Relaxed structures from a DFT study of an O vacancy near the interface of amorphous HfO2 on amorphous In2O3

They can include metastable forms and reference structures, such as a clean host or a free molecule. Learned potentials proposed many of the starting structures, and made any amorphous part.

A periodic cell (Hf40In52O157, charge +2), relaxed in HSE06:
249
Lattice="11 0 0 0 11 0 0 0 26.2338" pbc="T T T"
O 10.89 9.442 0.022
O 7.838 3.672 0.05
Hf 7.732 8.078 0.228
O 9.544 7.075 0.264
O 5.82 9.392 0.334
Hf 5.749 5.384 0.406
In 1.895 5.623 0.471
In 9.771 0.136 0.612
O 1.05 0.767 0.572
O 0.011 4.544 0.646
O 4.024 6.337 0.55
O 7.715 0.871 0.754
O 2.695 3.627 1.057
O 2.743 9.687 1.093
In 4.18 8.254 1.249
In 0.761 2.731 1.3
In 5.751 0.293 1.432
O 3.798 1.231 1.639
O 8.717 9.333 1.635
O 6.737 6.971 1.657
O 9.918 1.857 1.907
In 10.825 8.241 1.87
O 1.635 7.172 1.972
In 7.966 2.784 2.071
O 5.585 4.578 2.23
In 2.155 0.075 2.501
O 6.124 1.982 2.673
In 4.217 3.034 2.736
O 0.333 10.017 3.12
O 1.375 1.912 3.242
O 8.285 4.595 3.208
O 4.303 7.674 3.328
O 5.825 10.18 3.292
O 1.11 5.009 3.393
In 7.688 9.143 3.367
In 6.608 5.91 3.5
In 10.149 5.322 3.655
In 2.591 6.475 3.686
O 9.932 7.429 3.686
In 10.31 1.361 3.936
O 8.3 1.931 4.099
O 3.501 4.546 4.288
In 6.424 0.94 4.572
O 4.275 2.039 4.642
In 1.616 3.465 4.649
O 7.176 7.593 4.56
O 2.775 10.372 4.579
O 10.477 3.352 4.746
In 4.573 9.144 4.818
O 8.044 10.398 4.942
In 0.889 9.445 5.087
O 2.006 7.595 5.372
In 8.362 3.556 5.473
O 6.484 5.052 5.467
O 10.808 0.392 5.676
In 8.995 7.477 5.704
In 4.854 3.745 5.813
O 9.435 5.466 5.792
In 3.271 0.845 6.14
O 5.227 10.826 6.112
O 6.688 2.439 6.152
O 1.838 2.563 6.464
O 10.424 8.828 6.5
O 4.701 8.076 6.666
In 9.077 10.512 6.671
O 4.23 5.29 7.216
In 6.081 6.365 7.163
In 2.859 6.922 7.163
O 7.657 7.847 7.277
O 4.238 2.41 7.425
O 9.512 2.932 7.397
In 0.367 1.494 7.507
In 10.519 4.807 7.463
O 1.95 10.898 7.561
In 6.007 1.354 7.775
O 1.561 5.125 7.847
O 7.471 10.811 8.021
In 5.865 9.327 8.145
O 10.189 0.019 8.41
In 2.907 3.636 8.438
O 10.174 6.586 8.469
O 7.347 5.095 8.598
O 1.808 7.718 8.718
In 0.32 9.151 8.662
O 4.67 10.976 8.889
O 5.884 7.469 9.116
In 8.284 7.095 9.173
O 1.518 2.165 9.322
In 8.596 3.303 9.346
In 2.638 0.313 9.557
O 6.585 2.331 9.553
O 10.485 4.231 9.641
In 0.849 6.051 9.75
O 9.533 8.839 9.766
In 8.619 10.746 9.992
O 3.993 4.248 10.073
In 6.001 4.467 10.117
O 6.606 9.847 10.422
O 1.349 9.96 10.434
O 9.317 1.727 10.638
In 5.598 0.673 10.759
In 0.328 2.896 11.032
O 7.81 4.176 11.249
O 7.885 7.246 11.223
In 5.666 7.896 11.186
O 3.644 1.017 11.268
O 3.544 7.38 11.308
O 1.595 4.759 11.403
O 0.436 7.15 11.461
O 5.72 5.799 11.733
In 3.625 5.362 11.935
In 9.648 8.236 11.865
In 1.972 8.589 11.874
O 8.936 10.238 12.091
O 6.739 1.015 12.391
In 8.208 2.51 12.408
O 0.987 1.635 12.687
O 10.208 3.685 12.748
In 7.674 5.752 12.739
In 3.102 2.082 12.946
In 0.206 5.515 12.977
O 4.33 3.681 13.094
O 5.777 8.731 13.124
In 10.476 0.023 13.263
O 0.143 9.073 13.29
O 9.47 6.746 13.405
In 7.193 10.21 13.376
O 3.063 9.118 13.545
O 9.259 1.584 13.979
O 7.126 3.44 14.086
O 1.471 4.075 14.217
O 3.971 6.085 14.162
O 3.656 1.008 14.595
Hf 0.101 2.687 14.571
O 6.739 5.972 14.563
O 0.779 6.539 14.72
Hf 4.456 8.117 14.702
O 8.695 9.278 14.741
Hf 5.339 4.341 14.784
In 2.219 10.466 14.847
O 0.488 0.589 15.07
O 6.891 0.394 15.165
Hf 10.43 8.066 15.15
Hf 2.39 5.548 15.519
Hf 7.919 2.259 15.596
O 9.642 3.675 15.6
O 1.163 8.899 15.739
O 6.112 8.41 15.784
O 3.545 3.89 15.908
O 3.835 9.788 16.082
Hf 4.907 0.644 16.214
O 5.878 2.645 16.238
O 9.229 6.567 16.276
O 3.29 7.24 16.297
Hf 7.133 6.865 16.411
Hf 8.091 10.134 16.533
O 9.129 0.899 16.585
O 0.866 2.474 16.572
O 5.673 5.388 16.671
O 10.046 9.454 16.944
Hf 9.379 4.767 17.272
Hf 0.066 0.802 17.407
O 8.01 3.281 17.439
O 1.707 5.091 17.366
Hf 2.248 8.574 17.391
O 6.236 10.736 17.48
O 3.646 1.21 17.628
Hf 2.54 3.162 17.641
O 7.807 8.41 17.735
O 1.514 10.465 17.883
Hf 6.207 4.027 17.977
O 0.641 7.525 18.129
O 7.621 5.648 18.219
O 4.365 3.492 18.55
O 10.581 4.471 18.786
Hf 9.905 8.639 18.829
O 8.46 10.403 18.842
O 1.48 1.72 18.939
O 10.074 1.564 19.065
Hf 6.556 9.698 19.135
O 3.166 9.087 19.192
Hf 2.906 0.194 19.377
Hf 1.18 5.85 19.361
O 5.828 7.867 19.377
O 2.106 3.927 19.644
O 3.112 6.309 19.565
O 9.017 7.218 19.911
O 4.959 10.759 19.911
Hf 0.22 2.953 20.144
O 6.122 4.471 20.069
Hf 7.129 6.404 20.205
O 10.485 9.911 20.264
Hf 8.94 0.602 20.466
Hf 4.077 3.695 20.526
Hf 4.01 7.7 20.489
O 7.21 1.805 20.645
O 0.464 7.429 20.636
O 3.658 1.727 20.794
O 7.175 10.248 21.088
O 0.253 4.906 21.199
O 1.916 10.774 21.221
O 8.405 5.14 21.292
O 9.591 2.477 21.379
Hf 5.613 0.794 21.532
O 5.46 6.659 21.477
Hf 0.835 9.104 21.722
Hf 9.884 6.53 21.842
Hf 7.429 3.505 21.865
O 1.078 2.487 22.03
O 3.175 4.699 22.014
O 7.792 7.575 22.04
O 2.769 8.104 22.019
O 5.361 2.867 22.155
O 9.329 0.118 22.414
O 10.011 8.509 22.648
Hf 2.473 1.078 22.831
O 4.271 10.944 22.754
Hf 8.048 9.547 22.91
Hf 1.302 4.443 23.027
O 6.43 4.796 23.216
O 0.708 6.47 23.158
Hf 10.229 1.798 23.318
Hf 6.401 6.822 23.357
O 8.207 2.784 23.547
O 6.797 0.323 23.586
Hf 4.423 4.387 23.648
O 6.153 8.85 23.651
O 1.152 9.036 23.819
O 0.824 0.604 23.852
O 3.014 2.805 23.861
O 9.321 6.226 23.932
O 4.488 6.443 23.894
Hf 2.597 7.314 23.965
O 10.793 3.643 24.122
O 2.485 5.204 24.544
Hf 5.025 10.305 24.547
Hf 10.485 7.85 24.675
O 8.6 8.98 24.82
O 3.155 0.432 24.88
O 3.511 8.896 24.948
O 9.354 1.13 25.06
Hf 7.429 1.761 25.11
O 6.853 6.573 25.383
O 5.017 3.85 25.54
In 9.476 4.785 25.455
Hf 1.759 10.12 25.526
O 5.494 1.086 25.64
O 1.272 7.304 25.581
In 3.605 2.217 25.91

A periodic cell (Hf40In52O157), relaxed in HSE06:
249
Lattice="11 0 0 0 11 0 0 0 26.2338" pbc="T T T"
Hf 7.713 8.107 0.219
O 9.515 7.142 0.259
O 5.799 9.455 0.27
O 0.017 4.518 0.407
Hf 5.593 5.479 0.368
In 1.815 5.64 0.457
O 1.04 0.844 0.593
O 3.885 6.413 0.567
In 9.844 0.235 0.675
O 7.753 0.86 0.746
O 2.731 3.632 1.015
O 2.725 9.661 1.084
In 4.253 8.298 1.345
In 5.769 0.328 1.399
In 0.773 2.876 1.438
O 3.805 1.233 1.638
O 6.472 7.147 1.629
O 8.659 9.346 1.628
In 10.734 8.288 1.843
O 9.885 1.998 1.97
In 7.941 2.941 2.029
O 1.433 7.1 2.019
O 5.643 4.586 2.149
In 2.103 0.108 2.445
O 6.172 1.998 2.644
In 4.261 3.032 2.704
O 8.377 4.86 2.79
O 1.022 4.667 2.966
O 0.222 10.115 2.976
O 1.334 1.881 3.338
O 5.718 10.206 3.26
In 6.677 5.931 3.434
O 4.043 7.664 3.374
In 7.613 9.268 3.359
In 10.187 5.391 3.595
In 2.436 6.317 3.635
O 9.945 7.497 3.694
In 10.227 1.668 4.03
O 8.251 2.32 4.19
O 3.534 4.464 4.171
O 7.078 7.674 4.484
In 6.398 1.048 4.593
In 1.681 3.526 4.649
O 2.639 10.319 4.62
O 4.361 1.967 4.67
In 4.498 9.13 4.779
O 7.989 10.613 4.885
O 10.595 3.599 4.978
In 0.619 9.757 4.989
O 6.429 5.029 5.413
O 1.476 6.107 5.504
O 9.212 5.56 5.609
In 8.921 7.571 5.638
O 10.649 0.565 5.703
In 8.234 3.685 5.77
In 4.818 3.694 5.85
In 3.211 0.802 6.186
O 5.133 10.675 6.197
O 6.654 2.401 6.304
O 1.854 2.514 6.432
O 10.345 8.942 6.437
O 4.474 7.917 6.554
In 8.951 10.587 6.713
In 10.805 4.982 6.875
In 2.723 6.699 7.106
In 5.998 6.369 7.165
O 7.547 7.892 7.181
O 4.233 5.167 7.273
O 4.189 2.321 7.487
O 9.608 3.182 7.478
In 0.322 1.63 7.571
O 1.858 10.922 7.671
In 5.653 9.366 7.925
In 5.981 1.387 7.968
O 1.557 4.997 8.05
O 7.376 10.775 8.114
O 10.067 6.415 8.231
O 10.108 0.143 8.408
In 2.961 3.596 8.574
O 7.285 5.155 8.604
O 1.671 7.698 8.562
In 0.411 9.338 8.594
In 8.295 7.173 9.049
O 5.846 7.654 9.067
O 4.665 10.966 9.054
O 1.486 2.196 9.39
In 8.728 3.55 9.4
In 0.658 6.077 9.643
In 2.644 0.383 9.67
O 6.58 2.384 9.686
O 9.582 8.866 9.658
In 8.608 10.813 10.011
O 10.454 4.418 10.082
O 4.037 4.255 10.162
In 6.033 4.479 10.179
O 1.363 9.98 10.463
O 9.322 1.832 10.647
O 6.648 9.998 10.839
In 5.56 0.809 10.932
In 0.359 2.899 11.131
O 7.926 7.314 11.125
In 5.662 8.01 11.147
O 7.82 4.264 11.332
O 3.569 7.434 11.267
O 3.593 1.178 11.383
O 0.464 7.143 11.405
O 1.689 4.71 11.58
O 5.738 5.915 11.706
In 9.7 8.266 11.771
In 1.99 8.585 11.864
In 3.66 5.424 11.958
O 9.036 10.268 12.053
In 8.274 2.583 12.45
O 6.766 1.15 12.524
O 0.949 1.581 12.744
In 7.658 5.901 12.707
O 10.237 3.682 12.906
In 0.21 5.515 12.903
In 3.023 2.276 13.092
O 4.465 3.711 13.112
O 5.826 8.663 13.182
In 7.204 10.222 13.23
O 0.189 9.042 13.275
In 10.498 10.994 13.308
O 9.495 6.8 13.359
O 3.106 9.091 13.543
O 9.275 1.553 14.019
O 7.196 3.447 14.186
O 1.634 3.878 14.239
O 3.975 6.089 14.156
O 3.646 1.018 14.618
Hf 0.12 2.647 14.609
O 6.739 5.991 14.558
O 0.773 6.41 14.708
Hf 4.503 8.095 14.703
O 8.725 9.267 14.678
Hf 5.414 4.316 14.796
In 2.244 10.437 14.826
O 0.504 0.538 15.131
Hf 10.437 8.018 15.1
O 6.898 0.337 15.159
Hf 2.43 5.496 15.504
Hf 7.94 2.191 15.622
O 9.681 3.615 15.668
O 1.19 8.827 15.702
O 6.148 8.392 15.834
O 3.612 3.868 15.937
O 3.85 9.752 16.075
Hf 4.93 0.616 16.195
O 5.904 2.589 16.273
O 9.231 6.517 16.255
O 3.32 7.184 16.313
Hf 7.151 6.826 16.426
Hf 8.087 10.061 16.48
O 9.144 0.814 16.596
O 0.899 2.44 16.608
O 5.717 5.349 16.69
O 10.04 9.343 16.891
Hf 9.391 4.731 17.287
Hf 0.093 0.764 17.396
O 1.742 5.052 17.358
Hf 2.262 8.527 17.365
O 8.035 3.227 17.476
O 6.25 10.699 17.477
O 3.668 1.164 17.631
Hf 2.579 3.125 17.639
O 7.827 8.361 17.75
O 1.518 10.415 17.872
Hf 6.239 3.98 17.993
O 0.661 7.48 18.125
O 7.645 5.609 18.24
O 4.402 3.437 18.562
O 10.612 4.442 18.783
Hf 9.91 8.601 18.8
O 8.486 10.358 18.823
O 10.091 1.538 19.044
O 1.507 1.67 18.951
Hf 6.577 9.658 19.115
O 3.173 9.04 19.178
Hf 2.926 0.148 19.364
Hf 1.208 5.817 19.35
O 5.842 7.826 19.376
O 2.135 3.889 19.631
O 3.141 6.27 19.567
O 9.04 7.184 19.906
O 4.969 10.698 19.917
Hf 0.246 2.914 20.126
O 6.139 4.445 20.082
Hf 7.143 6.379 20.215
O 10.504 9.878 20.237
Hf 8.956 0.571 20.434
Hf 4.096 3.654 20.526
Hf 4.026 7.671 20.488
O 7.219 1.775 20.617
O 0.489 7.396 20.633
O 3.682 1.685 20.783
O 7.193 10.22 21.058
O 0.285 4.884 21.177
O 1.932 10.738 21.21
O 9.611 2.44 21.347
O 8.429 5.108 21.29
Hf 5.633 0.753 21.529
O 5.47 6.637 21.496
Hf 0.842 9.079 21.706
Hf 7.44 3.471 21.842
Hf 9.903 6.505 21.831
O 1.109 2.453 21.993
O 3.201 4.692 21.993
O 7.794 7.553 22.014
O 2.779 8.064 22.017
O 5.377 2.833 22.148
O 9.338 0.083 22.383
O 10.009 8.491 22.63
O 4.269 10.928 22.74
Hf 2.49 1.056 22.812
Hf 8.04 9.527 22.881
Hf 1.321 4.423 22.999
O 6.449 4.769 23.2
O 0.684 6.443 23.165
Hf 10.243 1.752 23.29
Hf 6.44 6.795 23.37
O 6.793 0.287 23.536
O 8.22 2.729 23.505
Hf 4.437 4.373 23.633
O 6.139 8.821 23.624
O 0.844 0.579 23.833
O 3.016 2.798 23.831
O 1.146 9.021 23.794
O 9.275 6.233 23.91
O 4.527 6.421 23.949
O 10.767 3.624 23.995
Hf 2.604 7.303 23.969
O 2.486 5.206 24.511
Hf 5.029 10.294 24.542
Hf 10.465 7.856 24.669
O 8.557 8.959 24.787
O 3.159 0.426 24.884
O 3.502 8.906 24.899
O 9.393 1.099 25.04
Hf 7.465 1.731 25.107
In 9.437 4.705 25.327
O 6.866 6.542 25.406
O 4.981 3.886 25.534
Hf 1.758 10.1 25.513
O 5.506 1.114 25.604
O 1.266 7.345 25.57
In 3.575 2.219 25.897
O 7.869 3.569 26.163
O 10.867 9.493 26.211

A periodic cell (Hf80In104O315, charge +2), relaxed in HSE06:
499
Lattice="11 11 0 -11 11 0 0 0 26.2338" pbc="T T T"
O -0.129 9.467 0.01
O -3.18 14.637 0.014
O -0.101 20.448 0.035
Hf -3.261 8.103 0.245
Hf 7.724 8.068 0.225
Hf -5.401 5.466 0.346
O -1.459 7.112 0.302
O -5.168 9.438 0.299
O 5.79 9.387 0.331
O -1.46 18.115 0.269
O 0.024 15.514 0.42
Hf -5.253 16.385 0.413
In 1.886 5.604 0.454
O 4.018 6.325 0.521
In 1.826 16.647 0.542
O -0.001 4.539 0.605
In 9.778 11.134 0.605
O -9.923 11.761 0.564
O 1.03 11.833 0.588
O 3.904 17.416 0.552
In -1.174 11.204 0.654
O 7.713 11.821 0.731
O -3.256 11.881 0.769
O 2.686 3.63 1.034
O 2.739 14.626 1.014
O -8.209 9.636 1.133
O 2.692 9.721 1.069
In 4.089 8.256 1.189
In 0.755 2.737 1.283
In -6.683 8.263 1.402
In -5.246 11.31 1.426
In 5.734 11.294 1.412
In 0.777 13.871 1.458
O 6.742 6.945 1.64
O -4.469 7.109 1.637
O 3.789 12.22 1.632
O -7.195 12.259 1.627
O -2.326 9.327 1.681
O 8.687 9.322 1.656
O -1.098 1.87 1.871
O 1.657 7.179 1.925
In -0.18 8.241 1.862
In -0.25 19.267 1.895
O -1.072 12.914 1.969
In 7.951 13.812 2.039
In -3.031 13.793 2.089
O 5.596 15.583 2.124
O 1.492 18.138 2.097
O -5.411 15.566 2.236
In -8.854 11.103 2.46
In 2.113 11.104 2.487
O 6.119 12.996 2.626
O -4.862 12.963 2.689
In -6.776 14.032 2.749
In 4.216 14.032 2.704
O 1.022 15.655 2.927
O -2.743 4.644 3.124
O 0.321 10.001 3.08
O -2.653 15.621 3.091
O 0.244 21.121 3.095
O 1.36 1.939 3.213
O 1.094 4.989 3.324
O 4.244 7.692 3.265
O -5.325 10.146 3.266
O 5.777 10.217 3.303
O 1.384 12.88 3.341
O -6.732 7.514 3.388
In -3.457 9.178 3.369
In 7.622 9.182 3.369
In -4.487 5.911 3.458
In -4.309 16.875 3.484
In -0.872 5.312 3.618
In 2.567 6.458 3.652
O -0.921 7.414 3.725
In -0.782 16.306 3.668
O -1.024 18.413 3.718
In 2.41 17.406 3.789
In -0.716 1.353 3.895
In -0.683 12.445 4.005
O 8.271 12.955 4.072
O -2.718 12.974 4.166
O 3.529 15.489 4.175
O 3.473 4.514 4.287
O -3.729 7.522 4.467
O 7.153 7.599 4.521
O -8.295 10.563 4.519
In 1.572 3.472 4.628
O 2.726 10.354 4.594
In -4.632 11.927 4.609
In 6.392 11.963 4.569
O -0.557 3.35 4.703
O -6.654 13.026 4.669
O 4.349 12.977 4.654
In 1.625 14.57 4.685
In 4.5 9.126 4.761
In -6.742 9.048 4.851
O -0.518 14.402 4.862
In 0.824 9.403 5.035
O -3.087 10.406 4.976
O 7.994 10.426 4.958
In 0.841 20.567 5.059
O 1.966 7.562 5.339
O 2.279 19.021 5.28
O -4.538 5.009 5.425
In -2.663 3.561 5.464
O -4.548 16.023 5.454
In -2.667 14.556 5.565
O 1.3 16.567 5.556
O -0.237 0.448 5.685
In -1.987 7.458 5.661
O -0.25 11.379 5.693
O -1.745 16.477 5.688
In -2.019 18.5 5.671
O -1.574 5.442 5.773
In -6.164 14.737 5.836
In 4.831 14.708 5.81
In 3.225 11.82 6.139
O -5.883 10.72 6.161
O 5.183 10.731 6.174
In -7.754 11.875 6.151
O -4.318 13.399 6.232
O 6.702 13.403 6.186
O 1.829 2.577 6.444
O 1.848 13.482 6.431
O -0.605 8.837 6.493
O -0.6 19.866 6.462
O -6.319 7.949 6.633
O 4.65 7.997 6.567
In -1.973 10.5 6.678
In 9.05 10.529 6.683
In -0.212 15.897 7.019
In 2.637 17.703 6.984
In -4.954 6.343 7.146
In 2.815 6.905 7.133
O 4.208 5.271 7.232
In 6.063 6.357 7.165
O -3.36 7.825 7.186
O 7.624 7.86 7.225
O 4.208 16.22 7.2
O -1.493 2.952 7.403
O 4.231 13.351 7.446
In 0.352 1.537 7.517
In -0.509 4.835 7.466
In 0.355 12.532 7.529
O -6.785 13.391 7.462
O -1.36 14.085 7.453
O -9.073 10.921 7.594
O 1.921 10.864 7.628
O 1.54 5.137 7.836
In 6.017 12.36 7.83
In -5.26 9.344 7.896
In 5.774 9.355 7.919
In -4.998 12.372 7.879
O -3.585 10.763 8.063
O 7.448 10.78 8.061
O 1.595 15.983 8.129
O -0.873 17.424 8.299
O -0.859 11.076 8.397
O 10.175 11.056 8.409
In 2.908 3.672 8.456
O -0.869 6.591 8.476
O -3.683 5.143 8.596
In 0.358 9.25 8.645
In 2.985 14.576 8.554
O -3.708 16.14 8.613
O 1.715 18.66 8.558
In 0.409 20.232 8.608
O 1.779 7.736 8.684
O -6.286 10.962 8.983
O 4.716 10.96 8.969
In -2.751 7.206 9.133
O 5.849 7.623 9.062
O -5.025 7.656 9.119
In -2.666 18.108 9.09
O 1.525 2.191 9.321
In -2.39 3.327 9.363
O 1.523 13.143 9.367
In -2.293 14.481 9.359
O -0.5 4.244 9.646
In 2.67 11.32 9.6
In -8.319 11.361 9.584
O -4.4 13.373 9.608
O 6.618 13.359 9.577
In 0.822 6.088 9.735
O -1.452 8.897 9.74
In 0.735 17.028 9.717
O -1.4 19.822 9.695
In 8.636 10.738 9.994
In -2.383 10.808 10.014
O -0.542 15.345 9.981
O 3.996 4.279 10.084
O 4.069 15.201 10.161
In -4.99 15.452 10.154
In 6.049 15.509 10.157
O -9.585 9.961 10.412
O 1.362 9.977 10.459
O -1.662 1.755 10.645
O -1.686 12.793 10.628
O 6.688 9.944 10.713
O -4.317 9.989 10.802
In 5.614 11.741 10.824
In -5.395 11.78 10.857
In 0.342 2.903 11.035
In 5.676 7.971 11.134
In 0.368 13.888 11.093
O -3.076 18.282 11.146
O -3.083 7.304 11.215
In -5.316 7.992 11.183
O -3.149 4.229 11.272
O -7.411 7.416 11.279
O 3.55 7.421 11.281
O -7.365 12.123 11.299
O 3.652 12.078 11.307
O -3.192 15.232 11.292
O 1.605 4.785 11.399
O 0.475 18.15 11.431
O 0.446 7.169 11.458
O 1.674 15.742 11.519
O -5.251 5.875 11.731
O 5.727 5.876 11.692
In -1.322 8.278 11.842
In -1.304 19.242 11.813
In 3.643 5.412 11.929
In 1.984 8.606 11.889
In 2.006 19.586 11.859
In 3.662 16.401 11.956
O -1.976 10.292 12.092
O 9.025 10.251 12.062
In -2.725 13.573 12.431
In 8.257 13.562 12.43
O 6.762 12.113 12.453
O -4.26 12.163 12.494
O 0.987 1.633 12.692
In -3.321 5.84 12.739
O 1.002 12.618 12.734
In -3.334 16.845 12.706
O -0.762 3.699 12.765
O -0.766 14.678 12.851
In 0.225 5.528 12.961
In -7.92 13.171 13.004
In 3.096 13.159 12.993
In 0.234 16.505 12.955
O 5.813 8.694 13.136
O -6.609 14.716 13.076
O 4.403 14.697 13.118
O -5.185 8.703 13.183
O 0.188 9.067 13.299
In 7.21 10.222 13.26
In -3.803 10.253 13.253
In -0.503 11.014 13.33
In 10.505 11.012 13.284
O 0.194 20.064 13.274
O -1.502 6.777 13.401
O -1.505 17.771 13.371
O -7.9 9.103 13.539
O 3.104 9.116 13.551
O -1.722 12.582 14.013
O 9.296 12.587 13.986
O 3.974 6.098 14.142
O -3.827 14.47 14.15
O 7.177 14.456 14.132
O 1.546 4.025 14.182
O 3.99 17.09 14.17
O 1.538 15.018 14.254
O -4.277 17.011 14.538
Hf 0.129 2.681 14.57
O -4.25 5.984 14.576
O -7.338 12.017 14.597
O 3.667 12.015 14.603
Hf 0.125 13.682 14.603
O 0.788 6.492 14.728
Hf -6.503 8.113 14.714
Hf 4.505 8.113 14.693
O -2.273 9.286 14.7
O 8.727 9.287 14.682
O 0.788 17.498 14.718
In -8.752 10.448 14.831
Hf -5.615 15.338 14.777
Hf 5.383 15.332 14.8
In 2.249 10.456 14.851
O 0.52 0.579 15.081
Hf -0.56 8.054 15.139
O 6.91 11.37 15.142
O 0.515 11.574 15.122
Hf -0.555 19.052 15.118
O -4.097 11.367 15.156
Hf 2.424 5.537 15.51
Hf 2.417 16.532 15.521
O -1.32 3.659 15.611
Hf -3.062 13.229 15.61
Hf 7.942 13.226 15.599
O -1.33 14.652 15.646
O 1.191 8.872 15.729
O 1.185 19.877 15.725
O -4.86 8.4 15.832
O 6.16 8.422 15.797
O 3.579 3.881 15.901
O 3.586 14.885 15.93
O -7.142 9.779 16.074
O 3.865 9.774 16.079
Hf -6.067 11.634 16.201
Hf 4.934 11.635 16.203
O 5.905 13.621 16.25
O -1.761 6.548 16.274
O 3.328 7.219 16.302
O -5.103 13.621 16.254
O -1.768 17.544 16.255
O 3.313 18.224 16.315
Hf -3.851 6.844 16.435
Hf -3.846 17.851 16.408
Hf -2.907 10.097 16.496
Hf 8.094 10.093 16.486
O 0.897 2.47 16.568
O -1.857 11.856 16.594
O 9.152 11.854 16.575
O 0.89 13.466 16.605
O -5.297 5.365 16.695
O -5.292 16.369 16.662
O -0.952 9.395 16.916
O -0.958 20.384 16.902
Hf -1.601 4.751 17.271
Hf -1.608 15.755 17.286
Hf 0.093 0.798 17.391
O -2.96 3.254 17.442
O 1.742 5.079 17.36
Hf 2.268 8.549 17.383
Hf 0.089 11.787 17.408
O 1.735 16.079 17.371
Hf 2.256 19.553 17.387
O -4.748 10.721 17.478
O 6.263 10.73 17.472
O -2.969 14.255 17.463
Hf 2.571 3.149 17.635
O -7.332 12.191 17.627
O 3.665 12.187 17.625
Hf 2.569 14.15 17.644
O -3.171 8.388 17.749
O 7.821 8.388 17.738
O -9.483 10.447 17.878
O 1.524 10.44 17.882
Hf -4.769 15.007 17.977
Hf 6.24 15 17.992
O 0.66 7.504 18.126
O 0.656 18.509 18.14
O -3.351 5.622 18.238
O -3.365 16.636 18.222
O -6.609 14.477 18.548
O 4.4 14.456 18.559
O -0.39 4.454 18.776
Hf -1.09 8.62 18.816
O -2.519 10.382 18.835
O 8.488 10.38 18.826
O -0.396 15.462 18.79
Hf -1.092 19.627 18.811
O 1.503 1.705 18.93
O -0.905 1.549 19.047
O 1.504 12.696 18.951
Hf -4.424 9.676 19.124
Hf 6.578 9.684 19.12
O -0.909 12.552 19.061
O -7.825 9.068 19.19
O 3.186 9.07 19.183
Hf 1.202 5.835 19.354
O -5.155 7.844 19.385
O 5.844 7.855 19.375
Hf -8.075 11.173 19.369
Hf 2.927 11.174 19.37
Hf 1.204 16.837 19.368
O 2.131 3.911 19.635
O 3.131 6.301 19.563
O 2.132 14.909 19.64
O 3.135 17.298 19.573
O -1.969 7.204 19.915
O -6.028 10.725 19.914
O 4.979 10.736 19.912
O -1.955 18.2 19.907
Hf 0.244 2.934 20.132
Hf 0.241 13.935 20.14
O -4.855 15.453 20.07
O 6.14 15.458 20.082
Hf -3.859 6.391 20.224
Hf -3.851 17.394 20.203
O -0.502 9.892 20.254
O -0.499 20.888 20.258
Hf 8.963 11.579 20.447
Hf -6.975 7.691 20.502
Hf 4.026 7.693 20.489
Hf -2.046 11.585 20.452
Hf -6.9 14.672 20.524
Hf 4.097 14.665 20.527
O 0.479 7.413 20.631
O -3.778 12.786 20.638
O 7.227 12.784 20.627
O 0.497 18.408 20.658
O -7.317 12.705 20.778
O 3.67 12.7 20.801
O -3.81 10.227 21.076
O 7.2 10.228 21.07
O 0.274 4.889 21.183
O -9.064 10.752 21.216
O 1.926 10.751 21.213
O 0.283 15.896 21.193
O -2.567 5.118 21.291
O -2.578 16.127 21.293
O -1.386 2.453 21.359
O -1.398 13.46 21.367
O 5.474 6.643 21.468
O -5.528 6.657 21.506
Hf -5.372 11.771 21.531
Hf 5.644 11.764 21.541
Hf 0.84 9.09 21.717
Hf 0.852 20.087 21.733
Hf -1.097 6.516 21.837
Hf -1.096 17.515 21.846
Hf -3.559 14.489 21.854
Hf 7.449 14.483 21.85
O 1.104 2.47 22.008
O 3.192 4.681 22.001
O -3.189 7.551 22.04
O 2.777 8.093 22.017
O 1.1 13.46 22.005
O 3.205 15.7 21.995
O -3.202 18.568 22.026
O 2.788 19.073 22.041
O -5.624 13.849 22.15
O 5.383 13.84 22.152
O -1.661 11.096 22.4
O 9.339 11.096 22.397
O -0.984 8.495 22.648
O -0.979 19.494 22.649
O 4.274 10.913 22.741
O -6.721 10.941 22.755
Hf -8.516 12.056 22.831
Hf 2.494 12.064 22.807
Hf -2.952 9.536 22.9
Hf 8.06 9.53 22.902
Hf 1.321 4.426 23.006
Hf 1.326 15.428 23.021
O 0.713 6.451 23.14
O -4.545 4.779 23.197
O -4.56 15.784 23.208
O 0.697 17.449 23.192
Hf -0.757 1.767 23.3
Hf -0.761 12.771 23.302
Hf -4.558 6.802 23.383
Hf 6.412 6.811 23.351
O 6.791 11.305 23.545
O -2.787 13.771 23.541
O 8.225 13.753 23.523
O -4.846 8.832 23.633
O 6.158 8.837 23.649
O -4.191 11.303 23.57
Hf -6.567 15.381 23.645
Hf 4.441 15.372 23.63
O 1.148 9.026 23.82
O -10.168 11.582 23.826
O 0.84 11.59 23.846
O 3.019 13.8 23.83
O 1.158 20.015 23.83
O -1.677 6.218 23.941
O 4.491 6.442 23.874
O -7.976 13.791 23.85
O -1.707 17.229 23.922
Hf 2.594 7.308 23.964
O -0.23 14.63 24.016
O 4.541 17.414 23.972
Hf 2.617 18.289 23.997
O -0.19 3.618 24.09
O 2.493 5.196 24.525
Hf 5.025 10.294 24.543
O 2.502 16.198 24.521
Hf -5.963 10.29 24.553
Hf -0.523 7.849 24.684
Hf -0.513 18.836 24.689
O -2.423 8.958 24.812
O 8.602 8.977 24.814
O -7.471 8.895 24.917
O -7.843 11.411 24.897
O 3.163 11.434 24.862
O 3.496 8.89 24.963
O 9.368 12.094 25.034
O -1.628 12.117 25.054
Hf -3.555 12.749 25.117
Hf 7.446 12.742 25.106
In -1.523 4.727 25.403
O -4.109 6.546 25.411
In -1.56 15.708 25.353
O -4.153 17.563 25.374
Hf 1.727 10.166 25.51
O -5.991 14.855 25.536
O 5.017 14.854 25.52
O 1.249 7.273 25.565
Hf -9.2 10.056 25.559
O -5.492 12.095 25.629
O 5.496 12.084 25.613
O 1.295 18.336 25.613
In -7.395 13.215 25.9
In 3.581 13.219 25.897
O -3.091 3.566 26.222
